Relaxed structures from a DFT study of these cases:
- an O vacancy with added 2 Cl near the interface of amorphous SiO2 on amorphous InGaZnO4 (model 2)
- an O vacancy near the interface of amorphous SiO2 on amorphous InGaZnO4 (model 2)

They can include metastable forms and reference structures, such as a clean host or a free molecule. Learned potentials proposed many of the starting structures, and made any amorphous part.

A periodic cell (Cl2Ga20In20O149Si35Zn20), relaxed in r2SCAN:
246
Lattice="11 0 0 0 11 0 0 0 26.7144" pbc="T T T"
In 8.393 5.782 0.075
In 0.004 9.025 0.068
Zn 9.021 1.145 0.223
O 6.984 1.443 0.155
O 3.543 9.02 0.2
O 7.237 3.949 0.534
Zn 10.72 3.507 0.615
O 6.687 6.89 0.741
O 6.817 9.479 0.895
Zn 5.911 0.167 1.007
O 9.746 10.534 0.972
Ga 2.555 10.504 1.118
Zn 2.668 7.542 1.267
O 9.742 7.798 1.287
Zn 2.348 2.535 1.722
O 3.96 6.199 1.682
O 4.238 0.041 1.801
O 9.534 2.392 1.771
O 1.43 9.174 1.819
O 1.015 4.064 2.015
O 9.078 5.319 2.063
O 1.63 0.833 2.156
Zn 10.724 6.536 2.32
In 8.503 9.211 2.254
Zn 10.569 0.713 2.428
In 7.894 3.428 2.562
In 5.713 6.642 2.589
O 1.498 6.824 2.935
O 3.511 3.287 2.99
In 2.834 5.217 3.175
O 6.609 1.977 3.328
O 7.469 7.625 3.434
Ga 4.576 10.229 3.464
O 8.956 10.798 3.516
O 6.755 5.054 3.631
Ga 1.631 8.585 3.631
O 3.544 8.718 3.661
O 6.385 10.169 3.725
In 0.067 3.589 3.803
Ga 8.499 5.979 3.799
Zn 4.829 2.356 4.004
O 0.155 1.615 4.225
Zn 1.932 0.823 4.251
Ga 7.378 0.643 4.384
O 9.137 4.067 4.355
O 4.437 6.232 4.415
O 10.077 6.749 4.366
O 3.881 0.592 4.486
O 0.935 10.009 4.623
O 1.558 4.644 5.04
Zn 10.092 0.075 5.135
Zn 6.899 8.667 5.092
Ga 5.741 5.128 5.313
Ga 3.728 7.698 5.429
O 1.814 7.781 5.525
O 8.622 1.324 5.608
O 4.592 3.617 5.573
O 5.025 9.01 5.904
In 0.266 6.363 6.047
Ga 2.78 3.583 6.063
O 6.653 6.748 6.106
O 8.334 9.557 6.057
O 6.169 0.96 6.232
O 2.36 1.774 6.196
In 8.98 3.243 6.341
O 7.03 4.242 6.419
In 4.311 0.062 6.517
Ga 1.116 9.491 6.468
O 10.989 10.97 6.924
O 9.546 5.348 6.991
O 3.98 6.688 7.04
O 10.892 3.05 7.2
Zn 7.851 0.394 7.26
Ga 0.881 1.516 7.328
Zn 6.128 2.683 7.267
Ga 7.744 5.829 7.302
O 2.711 9.875 7.278
O 10.907 8.318 7.435
Zn 5.568 7.768 7.45
Ga 9.104 8.863 7.532
O 2.811 4.07 7.82
O 8.031 2.278 8.076
O 1.094 6.109 8.134
Ga 2.965 5.871 8.303
O 8.293 7.42 8.345
Zn 10.905 4.55 8.425
O 4.408 0.639 8.606
O 8.444 10.158 8.734
Zn 3.368 2.509 8.869
O 5.496 8.875 8.924
O 1.641 1.552 8.996
O 5.397 3.063 9.009
O 7.108 5.364 9.046
Ga 0.676 7.782 9.235
In 3.573 9.722 9.188
O 2.586 7.799 9.631
Ga 8.592 2.714 9.755
O 9.516 4.394 9.848
O 4.011 5.659 9.835
Ga 8.71 6.18 9.803
Ga 5.598 4.676 9.858
O 0.523 9.516 10.04
Zn 9.939 10.629 9.952
O 9.978 1.565 10.101
In 7.13 8.985 10.175
O 10.428 6.89 10.28
Ga 0.7 2.113 10.445
In 5.242 1.286 10.498
O 3.662 2.628 10.874
O 7.349 2.078 11.026
O 1.119 3.868 10.962
Ga 3.63 7.105 11.128
O 7.938 7.218 11.139
O 3.561 10.618 11.096
O 6.188 10.546 11.328
O 8.853 9.789 11.445
Zn 10.77 5.094 11.626
O 5.307 7.85 11.597
Ga 2.863 4.021 11.695
O 5.814 4.781 11.692
In 1.61 10.069 11.764
O 0.952 1.037 11.874
O 3.027 5.773 12.332
In 9.693 8.026 12.317
In 7.777 0.405 12.39
O 2.812 8.393 12.438
Zn 6.697 3.308 12.579
In 6.619 6.484 12.649
In 4.635 9.593 12.662
Cl 8.699 4.511 12.793
O 10.954 6.491 12.901
O 6.03 1.621 13.26
O 0.306 9.21 13.329
Zn 1.628 7.13 13.401
O 2.914 3.469 13.489
In 1.562 1.904 13.62
O 8.122 7.494 13.79
O 10.881 3.042 14.014
O 2.14 10.912 13.98
O 5.191 6.914 14.24
O 8.53 10.903 14.163
In 3.818 5.171 14.314
O 5.334 10.45 14.377
Si 0.982 9.979 14.62
Si 5.527 1.02 14.711
Cl 6.183 4.286 14.721
O 2.472 6.6 15.16
O 4.079 1.647 15.281
Si 8.328 7.603 15.397
O 10.876 10.894 15.363
Si 9.315 10.412 15.452
Si 10.77 3.069 15.598
O 9.363 8.806 15.649
O 1.588 8.959 15.704
O 6.677 1.434 15.807
Si 5.382 7.411 15.786
O 1.442 2.466 15.858
O 9.366 2.331 16.028
O 8.961 6.286 16.064
O 6.874 7.921 16.071
O 4.187 8.461 16.07
Si 3.058 2.458 16.241
Si 2.668 7.871 16.177
O 3.659 4.005 16.324
O 10.747 4.43 16.484
Si 8.076 1.507 16.644
O 8.642 0.005 16.802
O 5.027 6.155 16.779
Si 9.662 5.404 17.214
Si 4.639 4.751 17.45
O 3.062 1.845 17.712
O 2.431 7.543 17.733
O 5.943 3.932 17.861
O 8.504 4.605 17.997
O 7.751 2.108 18.108
O 10.417 6.329 18.304
O 0.663 0.81 18.516
Si 7.374 3.608 18.555
O 3.696 4.891 18.727
Si 1.963 1.763 18.886
O 1.4 3.22 19.299
Si 2.524 7.944 19.293
O 9.844 9.757 19.383
O 2.925 9.489 19.538
Si 10.792 0.059 19.678
Si 10.812 6.596 19.852
O 1.099 7.561 19.93
O 2.846 1.103 20.068
O 3.629 7.089 20.09
O 7.273 3.736 20.157
Si 3.812 5.5 20.223
O 9.843 1.144 20.44
O 0.109 5.157 20.564
O 9.666 7.444 20.632
Si 2.509 10.623 20.623
Si 1.259 4.019 20.709
Si 9.255 9.004 20.738
O 0.912 10.557 20.747
O 5.269 5.295 20.816
O 2.655 4.765 21.078
O 7.659 9.081 21.063
Si 6.471 4.405 21.393
O 0.977 2.871 21.814
Si 9.34 0.623 21.902
O 7.721 0.567 22.029
O 9.777 10.015 21.957
O 3.153 10.48 22.063
O 7.402 5.386 22.239
O 5.801 3.231 22.271
Si 7.199 10.03 22.325
O 5.61 9.882 22.405
O 10.017 1.567 23.018
Si 4.359 10.616 23.101
Si 0.465 2.28 23.222
O 9.663 4.997 23.41
O 8.774 7.393 23.372
O 4.825 1.111 23.461
Si 8.275 5.846 23.515
Si 5.271 2.639 23.652
O 7.807 9.719 23.804
O 1.385 1.212 24.042
O 3.928 3.392 24.215
O 0.519 3.498 24.267
O 0.961 6.024 24.298
Si 8.859 8.635 24.41
Si 10.805 4.908 24.521
O 3.849 9.924 24.455
O 6.443 2.829 24.764
O 3.236 7.336 24.843
O 10.304 9.131 24.846
O 7.56 5.584 24.91
Si 2.064 6.376 25.427
Si 4.006 8.649 25.419
O 5.592 8.331 25.453
Si 1.214 1.252 25.671
Si 3.453 3.527 25.752
O 8.168 8.115 25.815
O 2.737 4.957 25.966
O 10.245 4.92 26.062
O 10.793 1.821 26.198
O 2.382 2.35 26.275
O 1.548 10.792 26.271
Si 6.363 2.904 26.385
O 1.304 7.153 26.621
Si 6.738 8.239 26.557
O 4.757 3.173 26.693

A periodic cell (Cl2Ga20In20O149Si35Zn20), relaxed in r2SCAN:
246
Lattice="11 0 0 0 11 0 0 0 26.7144" pbc="T T T"
O 4.752 3.178 0.002
In 10.992 9.03 0.047
In 8.434 5.792 0.093
Zn 9.028 1.155 0.235
O 6.993 1.459 0.186
O 3.538 9.024 0.185
Zn 10.748 3.497 0.596
O 7.241 3.963 0.554
O 6.727 6.899 0.742
O 6.808 9.478 0.893
Zn 5.901 0.16 0.975
O 9.744 10.537 0.984
Ga 2.547 10.5 1.106
Zn 2.661 7.547 1.25
O 9.728 7.795 1.268
Zn 2.365 2.516 1.72
O 3.967 6.213 1.665
O 4.233 0.05 1.786
O 9.566 2.405 1.795
O 1.421 9.171 1.811
O 1.044 4.059 1.992
O 9.109 5.317 2.083
O 1.63 0.823 2.163
Zn 10.725 6.564 2.326
In 8.497 9.223 2.253
Zn 10.579 0.702 2.442
In 7.905 3.431 2.572
In 5.724 6.646 2.572
O 1.501 6.828 2.929
O 3.516 3.283 2.992
In 2.837 5.216 3.145
O 6.629 1.991 3.364
O 7.478 7.633 3.432
Ga 4.581 10.242 3.445
O 8.966 10.802 3.537
O 6.766 5.064 3.621
Ga 1.632 8.592 3.627
In 0.05 3.588 3.75
O 3.543 8.736 3.659
O 6.388 10.183 3.725
Ga 8.507 5.985 3.808
Zn 4.842 2.365 4.004
O 0.177 1.631 4.246
Zn 1.94 0.828 4.261
Ga 7.389 0.648 4.413
O 9.15 4.074 4.379
O 4.444 6.235 4.394
O 10.076 6.765 4.382
O 3.883 0.599 4.485
O 0.93 10.016 4.623
O 1.544 4.641 5.013
Zn 6.917 8.671 5.086
Zn 10.113 0.097 5.153
Ga 5.749 5.135 5.302
Ga 3.732 7.697 5.413
O 1.814 7.785 5.514
O 8.644 1.33 5.641
O 4.596 3.629 5.564
O 5.043 8.999 5.888
Ga 2.776 3.611 6.032
In 0.28 6.347 6.041
O 6.669 6.746 6.097
O 8.329 9.562 6.08
O 6.194 0.951 6.236
O 2.385 1.797 6.253
In 9.009 3.246 6.37
O 7.047 4.234 6.391
In 4.348 0.015 6.488
Ga 1.112 9.493 6.463
O 0.022 10.99 6.947
O 9.558 5.347 7.03
O 3.998 6.693 7.017
Zn 6.149 2.692 7.243
Zn 7.877 0.406 7.293
O 10.882 3.036 7.311
Ga 7.754 5.825 7.291
O 2.72 9.859 7.253
Ga 0.908 1.526 7.388
Zn 5.581 7.77 7.45
O 10.897 8.338 7.444
Ga 9.085 8.858 7.558
O 2.807 4.102 7.789
O 8.034 2.297 8.122
O 1.096 6.109 8.092
Ga 2.975 5.901 8.295
O 8.242 7.435 8.38
Zn 10.903 4.577 8.479
O 4.378 0.625 8.553
Zn 3.4 2.474 8.674
O 8.454 10.164 8.763
O 5.305 3.057 8.949
O 5.506 8.917 8.9
O 7.155 5.295 9.001
O 1.701 1.583 9.07
Ga 0.678 7.806 9.213
In 3.542 9.682 9.168
O 2.587 7.74 9.557
Ga 8.577 2.704 9.823
Ga 5.625 4.65 9.845
O 4.084 5.677 9.786
Ga 8.667 6.168 9.83
O 9.518 4.385 9.998
Zn 9.938 10.598 9.996
O 0.566 9.539 10.067
O 9.978 1.548 10.195
O 10.43 6.857 10.187
In 7.121 8.959 10.209
In 5.24 1.206 10.399
Ga 0.696 2.112 10.51
O 1.225 3.889 10.821
O 7.28 2.081 11.026
O 3.562 10.641 11.037
Ga 3.645 7.057 11.09
O 7.967 7.184 11.223
O 4.226 2.821 11.332
O 6.194 10.54 11.33
Zn 10.907 5.204 11.422
O 5.323 7.839 11.527
O 8.844 9.786 11.482
O 6.173 4.853 11.582
Ga 2.839 3.928 11.793
In 1.62 10.156 11.816
O 1.102 1.17 11.988
O 3.091 5.732 12.304
O 2.787 8.374 12.314
In 7.774 0.47 12.396
In 9.625 8.029 12.421
Zn 5.963 3.176 12.472
In 4.61 9.547 12.597
In 6.548 6.53 12.746
O 10.935 6.453 12.818
Cl 8.723 4.543 13.29
Zn 1.577 7.199 13.332
O 6.163 1.54 13.436
O 0.306 9.09 13.359
O 2.544 3.56 13.561
O 8.064 7.584 13.9
In 1.354 1.848 13.97
O 2.131 10.774 13.963
O 10.443 2.555 14.098
O 5.057 7.071 14.205
O 8.428 10.902 14.188
O 5.228 10.32 14.337
In 3.573 5.186 14.4
Cl 5.914 4.358 14.532
Si 0.945 9.915 14.639
Si 5.469 0.853 14.754
Si 9.562 3.499 14.973
O 4.11 1.656 15.182
O 2.301 6.668 15.152
O 10.865 10.944 15.23
Si 8.143 7.83 15.516
Si 9.299 10.581 15.465
O 8.305 2.794 15.701
Si 5.217 7.577 15.744
O 9.213 8.993 15.813
O 1.656 2.362 15.906
O 1.373 8.956 15.851
O 10.202 4.551 16.038
O 6.386 1.017 16.084
O 6.657 8.208 16.053
O 3.979 8.56 16.063
Si 2.51 7.891 16.229
Si 3.183 2.419 16.267
O 8.594 6.525 16.334
O 3.729 4.016 16.353
Si 7.761 1.597 16.668
O 4.929 6.274 16.708
O 8.852 0.418 16.77
Si 9.501 5.495 17.176
Si 4.648 4.864 17.435
O 3.287 1.861 17.776
O 6.025 4.16 17.802
O 2.385 7.487 17.775
O 7.59 2.164 18.168
O 8.577 4.621 18.158
O 10.524 6.279 18.16
O 0.779 0.781 18.479
Si 7.348 3.692 18.605
O 3.751 4.961 18.748
Si 2.071 1.759 18.838
O 1.461 3.204 19.251
Si 2.483 7.949 19.32
O 9.898 9.763 19.303
O 2.887 9.496 19.524
Si 10.848 0.069 19.615
Si 10.796 6.561 19.748
O 1.052 7.553 19.938
O 2.883 1.11 20.087
O 3.591 7.127 20.143
O 7.19 3.793 20.196
Si 3.788 5.539 20.257
O 9.866 1.139 20.363
O 0.077 5.122 20.468
O 9.601 7.413 20.462
Si 1.247 4.003 20.646
Si 9.257 8.993 20.627
Si 2.512 10.637 20.622
O 0.915 10.588 20.752
O 5.21 5.351 20.932
O 7.66 9.085 20.967
O 2.61 4.784 21.06
Si 6.423 4.447 21.45
Si 9.364 0.6 21.819
O 0.964 2.871 21.773
O 7.743 0.563 21.948
O 9.772 9.981 21.871
O 3.156 10.465 22.063
Si 7.215 10.029 22.242
O 5.791 3.24 22.307
O 7.374 5.417 22.285
O 5.625 9.893 22.347
O 10.037 1.521 22.959
Si 4.38 10.604 23.077
Si 0.468 2.262 23.177
O 9.654 4.987 23.406
O 8.815 7.396 23.365
O 4.844 1.094 23.474
Si 8.286 5.863 23.532
Si 5.269 2.626 23.674
O 7.813 9.717 23.728
O 1.39 1.208 24.025
O 3.921 3.372 24.234
O 0.503 3.472 24.237
O 0.964 6.003 24.289
Si 8.867 8.663 24.374
O 3.883 9.901 24.433
Si 10.806 4.886 24.503
O 6.438 2.831 24.79
O 3.233 7.323 24.842
O 10.305 9.178 24.825
O 7.59 5.618 24.94
Si 2.057 6.366 25.421
Si 4.01 8.635 25.408
O 5.591 8.301 25.46
Si 1.209 1.25 25.651
Si 3.448 3.522 25.765
O 8.174 8.17 25.789
O 2.728 4.95 25.975
O 10.26 4.902 26.052
O 10.788 1.814 26.19
O 2.376 2.342 26.278
O 1.54 10.791 26.262
Si 6.362 2.916 26.408
Si 6.754 8.241 26.545
O 1.292 7.154 26.608

A periodic cell (Cl2Ga20In20O149Si35Zn20, charge +1, net moment 1 μB), relaxed in r2SCAN:
246
Lattice="11 0 0 0 11 0 0 0 26.7144" pbc="T T T"
O 4.735 3.173 0.009
In 8.392 5.742 0.06
In 0 9.037 0.079
Zn 9.011 1.171 0.228
O 6.975 1.442 0.196
O 3.544 9.034 0.197
Zn 10.741 3.505 0.599
O 7.225 3.94 0.554
O 6.721 6.878 0.746
Zn 5.879 0.125 0.945
O 6.808 9.458 0.902
O 9.726 10.565 1.03
Ga 2.554 10.508 1.119
Zn 2.667 7.552 1.253
O 9.749 7.845 1.327
Zn 2.356 2.531 1.707
O 3.958 6.207 1.674
O 4.234 0.052 1.808
O 9.555 2.408 1.79
O 1.429 9.183 1.825
O 1.031 4.066 2.005
O 9.093 5.329 2.066
O 1.63 0.835 2.187
Zn 10.726 6.547 2.314
In 8.472 9.218 2.282
Zn 10.576 0.73 2.451
In 7.903 3.431 2.572
In 5.721 6.632 2.571
O 1.497 6.83 2.934
O 3.485 3.276 3.018
In 2.83 5.22 3.157
O 6.627 2.01 3.399
O 7.467 7.628 3.443
Ga 4.59 10.235 3.463
O 8.988 10.832 3.54
O 6.768 5.06 3.627
Ga 1.622 8.59 3.631
O 3.537 8.737 3.672
O 6.407 10.18 3.729
In 0.069 3.591 3.777
Ga 8.507 5.986 3.799
Zn 4.825 2.365 4
O 0.147 1.615 4.236
Zn 1.94 0.843 4.282
Ga 7.35 0.661 4.447
O 9.153 4.061 4.372
O 4.444 6.227 4.399
O 10.079 6.744 4.387
O 3.895 0.59 4.505
O 0.901 10.012 4.631
O 1.554 4.64 5.043
Zn 6.911 8.656 5.104
Zn 10.097 0.04 5.165
Ga 5.748 5.131 5.304
Ga 3.73 7.696 5.411
O 1.81 7.788 5.521
O 4.607 3.611 5.593
O 8.658 1.295 5.659
O 5.04 9.004 5.895
O 8.38 9.542 6.032
Ga 2.785 3.592 6.064
In 0.277 6.339 6.053
O 6.659 6.745 6.107
O 6.212 0.942 6.228
O 2.335 1.788 6.191
In 9.01 3.254 6.36
O 7.054 4.235 6.392
In 4.345 0.029 6.519
Ga 1.119 9.476 6.469
O 0.003 10.979 6.929
O 9.552 5.344 7.044
O 3.982 6.674 7.009
Zn 6.12 2.701 7.219
Zn 7.869 0.408 7.318
O 10.872 3.032 7.301
Ga 7.75 5.827 7.297
O 2.713 9.876 7.265
Ga 0.898 1.52 7.373
O 10.904 8.323 7.446
Zn 5.554 7.753 7.455
Ga 9.096 8.856 7.542
O 2.825 4.068 7.825
O 8.021 2.296 8.105
O 1.094 6.09 8.108
Ga 2.972 5.886 8.299
O 8.25 7.443 8.376
Zn 10.914 4.551 8.498
O 4.396 0.648 8.58
O 8.442 10.158 8.739
Zn 3.376 2.526 8.884
O 5.491 8.909 8.892
O 1.664 1.54 9.045
O 5.407 3.056 8.968
O 7.133 5.333 9.017
Ga 0.677 7.793 9.219
In 3.544 9.71 9.18
O 2.584 7.749 9.556
Ga 8.598 2.694 9.799
O 4.08 5.678 9.791
Ga 8.677 6.175 9.815
Ga 5.626 4.659 9.858
O 9.491 4.386 9.978
O 0.548 9.527 10.043
Zn 9.926 10.583 9.98
O 9.977 1.526 10.16
O 10.423 6.867 10.221
In 7.101 8.935 10.19
In 5.249 1.243 10.465
Ga 0.699 2.077 10.509
O 1.134 3.88 10.819
O 3.783 2.704 10.861
O 7.338 2.096 11.059
Ga 3.615 7.061 11.089
O 3.544 10.622 11.062
O 7.939 7.151 11.213
O 6.178 10.535 11.3
Zn 10.855 5.179 11.456
O 5.296 7.843 11.53
O 8.82 9.741 11.453
O 6.021 4.794 11.649
Ga 2.792 3.949 11.727
In 1.592 10.117 11.797
O 1.05 1.119 11.989
O 3.025 5.727 12.289
O 2.76 8.347 12.332
In 7.761 0.387 12.381
In 9.624 7.997 12.402
Zn 6.593 3.26 12.626
In 4.564 9.541 12.618
In 6.522 6.534 12.726
O 10.907 6.421 12.861
Cl 8.732 4.49 13.213
Zn 1.584 7.118 13.343
O 0.265 9.114 13.313
O 6.118 1.557 13.352
O 2.741 3.453 13.483
In 1.451 1.808 13.933
O 8.053 7.552 13.874
O 2.159 10.721 13.949
O 10.597 2.682 14.038
O 8.499 0.025 14.177
O 5.043 7.002 14.198
O 5.31 10.331 14.3
In 3.648 5.126 14.366
Cl 6.03 4.361 14.638
Si 0.945 9.881 14.608
Si 5.491 0.875 14.718
Si 9.686 3.509 14.985
O 2.331 6.576 15.145
O 4.114 1.607 15.194
O 10.907 10.935 15.239
Si 9.331 10.595 15.45
Si 8.133 7.828 15.487
O 8.442 2.767 15.677
Si 5.207 7.548 15.731
O 9.201 9.001 15.734
O 1.344 8.856 15.773
O 1.686 2.401 15.856
O 6.442 1.087 16.012
O 10.242 4.621 16.017
O 6.641 8.207 16.005
O 3.959 8.534 15.996
Si 2.505 7.831 16.195
Si 3.204 2.41 16.269
O 3.778 3.993 16.338
O 8.594 6.549 16.336
Si 7.819 1.604 16.647
O 4.936 6.274 16.726
O 8.868 0.391 16.773
Si 9.511 5.529 17.176
Si 4.658 4.857 17.443
O 3.263 1.847 17.774
O 6.035 4.17 17.839
O 2.39 7.484 17.753
O 7.621 2.176 18.137
O 8.596 4.619 18.129
O 10.523 6.305 18.171
O 0.768 0.781 18.488
Si 7.374 3.695 18.607
O 3.725 4.943 18.73
Si 2.063 1.751 18.854
O 1.462 3.199 19.263
Si 2.497 7.945 19.3
O 9.887 9.762 19.32
O 2.897 9.493 19.508
Si 10.844 0.063 19.627
Si 10.808 6.569 19.76
O 1.071 7.555 19.932
O 2.883 1.098 20.096
O 3.609 7.118 20.114
O 7.238 3.779 20.2
Si 3.795 5.529 20.238
O 9.87 1.136 20.383
O 0.089 5.127 20.471
O 9.62 7.415 20.491
Si 2.516 10.619 20.619
Si 1.257 4.006 20.654
Si 9.263 8.991 20.652
O 0.919 10.569 20.75
O 5.232 5.332 20.878
O 7.667 9.075 20.998
O 2.624 4.785 21.061
Si 6.447 4.454 21.433
Si 9.367 0.6 21.839
O 0.973 2.88 21.788
O 9.779 9.982 21.895
O 7.747 0.556 21.979
O 3.155 10.43 22.061
O 5.811 3.269 22.317
O 7.388 5.452 22.25
Si 7.218 10.023 22.267
O 5.628 9.888 22.37
O 10.041 1.528 22.975
Si 4.375 10.605 23.074
Si 0.472 2.268 23.186
O 4.818 1.111 23.433
O 9.648 4.97 23.407
O 8.853 7.391 23.392
Si 8.29 5.864 23.515
Si 5.261 2.632 23.662
O 7.808 9.702 23.757
O 1.39 1.21 24.038
O 3.916 3.379 24.235
O 0.511 3.475 24.253
O 0.948 6.015 24.302
Si 8.871 8.658 24.399
Si 10.801 4.886 24.505
O 3.892 9.925 24.451
O 6.422 2.804 24.796
O 7.56 5.604 24.906
O 3.218 7.342 24.853
O 10.291 9.211 24.873
Si 2.047 6.377 25.428
Si 4.009 8.648 25.413
O 5.589 8.297 25.47
Si 1.2 1.254 25.659
Si 3.438 3.529 25.763
O 8.182 8.135 25.809
O 2.722 4.96 25.978
O 10.245 4.903 26.054
O 10.776 1.812 26.2
O 2.362 2.353 26.29
O 1.531 10.8 26.288
Si 6.339 2.895 26.409
O 1.286 7.157 26.626
Si 6.753 8.221 26.55

A periodic cell (Cl2Ga20In20O149Si35Zn20, charge +2), relaxed in r2SCAN:
246
Lattice="11 0 0 0 11 0 0 0 26.7144" pbc="T T T"
O 4.739 3.171 0.016
In 8.381 5.73 0.039
In 0.012 9.046 0.073
Zn 9.019 1.175 0.219
O 6.987 1.444 0.204
O 3.555 9.024 0.208
Zn 10.747 3.511 0.589
O 7.227 3.94 0.558
O 6.724 6.877 0.747
Zn 5.887 0.124 0.938
O 6.823 9.461 0.901
O 9.749 10.58 1.044
Ga 2.572 10.508 1.117
Zn 2.666 7.561 1.263
O 9.767 7.878 1.347
Zn 2.356 2.524 1.693
O 3.952 6.209 1.671
O 4.245 0.054 1.813
O 9.565 2.416 1.797
O 1.445 9.187 1.831
O 1.041 4.063 2.001
O 9.104 5.342 2.053
O 1.639 0.827 2.209
Zn 10.73 6.554 2.303
In 8.469 9.225 2.293
Zn 10.561 0.729 2.465
In 7.899 3.43 2.568
In 5.722 6.631 2.566
O 1.505 6.839 2.918
O 3.479 3.259 3.015
In 2.827 5.209 3.147
O 6.628 2.011 3.406
O 7.469 7.627 3.442
Ga 4.599 10.23 3.466
O 8.992 10.839 3.543
O 6.77 5.06 3.618
Ga 1.63 8.597 3.642
O 3.547 8.73 3.668
O 6.416 10.179 3.737
In 0.061 3.59 3.763
Ga 8.512 5.989 3.787
Zn 4.822 2.35 3.999
O 0.138 1.605 4.219
Zn 1.942 0.849 4.303
O 9.15 4.063 4.364
O 4.442 6.215 4.391
O 10.09 6.739 4.374
O 3.897 0.578 4.519
Ga 7.356 0.665 4.452
O 0.91 10.018 4.641
O 1.553 4.643 5.024
Zn 6.923 8.648 5.107
Zn 10.084 0.009 5.184
Ga 5.751 5.126 5.294
Ga 3.736 7.683 5.407
O 1.816 7.786 5.514
O 4.606 3.603 5.585
O 8.663 1.296 5.67
O 5.047 8.99 5.892
Ga 2.782 3.597 6.047
In 0.275 6.342 6.05
O 8.408 9.533 6.018
O 6.657 6.744 6.101
O 6.219 0.937 6.234
O 2.301 1.8 6.158
In 9.002 3.261 6.354
O 7.049 4.235 6.388
Ga 1.127 9.477 6.478
In 4.373 10.997 6.531
O 0.009 10.979 6.938
O 9.546 5.35 7.036
O 3.984 6.663 7.007
Zn 6.114 2.701 7.214
Zn 7.878 0.419 7.331
O 10.857 3.036 7.303
Ga 7.746 5.83 7.294
O 2.723 9.874 7.271
Ga 0.889 1.531 7.37
O 10.91 8.321 7.444
Zn 5.552 7.744 7.458
Ga 9.101 8.853 7.543
O 2.821 4.056 7.812
O 7.998 2.305 8.108
O 1.094 6.081 8.095
Ga 2.967 5.877 8.295
O 8.245 7.446 8.376
Zn 10.897 4.559 8.497
O 4.397 0.648 8.592
O 8.445 10.158 8.732
Zn 3.396 2.527 8.878
O 5.492 8.921 8.879
O 1.682 1.563 9.032
O 5.379 3.066 8.953
O 7.123 5.338 9.011
Ga 0.678 7.788 9.22
In 3.539 9.701 9.191
O 2.583 7.74 9.553
Ga 8.595 2.689 9.803
O 4.058 5.657 9.797
Ga 8.67 6.173 9.817
Ga 5.62 4.665 9.857
O 9.48 4.381 9.977
O 0.556 9.526 10.038
Zn 9.93 10.579 9.979
O 9.988 1.526 10.127
O 10.426 6.849 10.206
In 7.101 8.927 10.185
In 5.228 1.212 10.505
Ga 0.703 2.082 10.501
O 1.133 3.881 10.824
O 3.782 2.703 10.857
O 7.33 2.082 11.052
Ga 3.604 7.05 11.091
O 3.549 10.613 11.074
O 7.938 7.152 11.214
O 6.177 10.508 11.311
O 8.824 9.741 11.446
Zn 10.844 5.175 11.455
O 5.288 7.825 11.515
O 6.022 4.789 11.642
Ga 2.789 3.953 11.728
In 1.588 10.109 11.803
O 1.049 1.114 11.975
O 3.021 5.722 12.3
O 2.752 8.338 12.331
In 7.753 0.376 12.382
In 9.61 8.005 12.422
Zn 6.598 3.257 12.624
In 4.565 9.507 12.634
In 6.519 6.526 12.728
O 10.905 6.429 12.848
Cl 8.737 4.485 13.198
O 6.09 1.553 13.327
O 0.263 9.112 13.319
Zn 1.572 7.126 13.362
O 2.764 3.438 13.482
In 1.455 1.801 13.919
O 8.046 7.548 13.877
O 2.151 10.723 13.949
O 10.62 2.709 14.026
O 8.501 0.031 14.172
O 5.038 7.029 14.187
O 5.312 10.329 14.298
In 3.649 5.136 14.375
Cl 6.036 4.378 14.623
Si 0.938 9.884 14.616
Si 5.482 0.876 14.708
Si 9.7 3.517 14.985
O 2.327 6.582 15.149
O 4.1 1.599 15.187
O 10.902 10.945 15.239
Si 9.326 10.597 15.449
Si 8.129 7.829 15.493
O 8.459 2.763 15.666
Si 5.202 7.563 15.728
O 9.204 9.001 15.722
O 1.688 2.438 15.836
O 1.339 8.859 15.778
O 6.44 1.11 15.989
O 10.248 4.635 16.012
O 6.639 8.213 16.007
O 3.952 8.545 15.995
Si 2.502 7.837 16.205
Si 3.21 2.418 16.263
O 3.793 3.991 16.336
O 8.591 6.55 16.34
Si 7.817 1.611 16.638
O 4.924 6.277 16.705
O 8.852 0.387 16.77
Si 9.516 5.535 17.18
Si 4.664 4.868 17.444
O 3.227 1.836 17.757
O 6.048 4.193 17.83
O 2.391 7.49 17.76
O 7.613 2.183 18.125
O 8.61 4.614 18.129
O 10.525 6.315 18.173
O 0.747 0.785 18.491
Si 7.379 3.701 18.603
O 3.729 4.946 18.728
Si 2.042 1.751 18.858
O 1.452 3.203 19.262
Si 2.495 7.948 19.311
O 9.876 9.763 19.329
O 2.895 9.495 19.521
Si 10.83 0.066 19.636
Si 10.806 6.574 19.765
O 1.068 7.56 19.939
O 2.876 1.102 20.09
O 3.608 7.117 20.118
O 7.236 3.775 20.195
Si 3.793 5.529 20.239
O 9.856 1.137 20.395
O 0.084 5.131 20.474
O 9.614 7.415 20.497
Si 2.51 10.624 20.625
Si 1.251 4.01 20.655
Si 9.256 8.99 20.661
O 0.912 10.58 20.755
O 5.229 5.327 20.879
O 7.66 9.073 21.012
O 2.622 4.782 21.058
Si 6.448 4.452 21.428
O 0.968 2.882 21.79
Si 9.361 0.598 21.852
O 9.775 9.979 21.906
O 7.742 0.554 22.001
O 3.148 10.449 22.071
O 7.396 5.455 22.235
O 5.82 3.268 22.321
Si 7.21 10.02 22.279
O 5.62 9.886 22.384
O 10.042 1.524 22.987
Si 4.369 10.61 23.084
Si 0.472 2.267 23.187
O 9.652 4.966 23.405
O 8.866 7.387 23.397
O 4.818 1.112 23.452
Si 8.293 5.86 23.501
Si 5.266 2.634 23.664
O 7.799 9.69 23.771
O 1.395 1.21 24.041
O 3.924 3.386 24.241
O 0.514 3.473 24.26
O 0.951 6.016 24.308
Si 8.873 8.655 24.4
Si 10.805 4.885 24.501
O 3.884 9.925 24.462
O 6.427 2.804 24.8
O 7.551 5.598 24.889
O 3.227 7.335 24.866
O 10.29 9.222 24.877
Si 2.05 6.374 25.434
Si 4.017 8.644 25.414
O 5.599 8.305 25.474
Si 1.206 1.255 25.658
Si 3.444 3.531 25.766
O 8.196 8.119 25.816
O 2.719 4.957 25.991
O 10.244 4.906 26.052
O 10.785 1.812 26.21
O 2.369 2.35 26.298
O 1.538 10.804 26.299
Si 6.342 2.892 26.41
O 1.29 7.162 26.633
Si 6.765 8.221 26.55
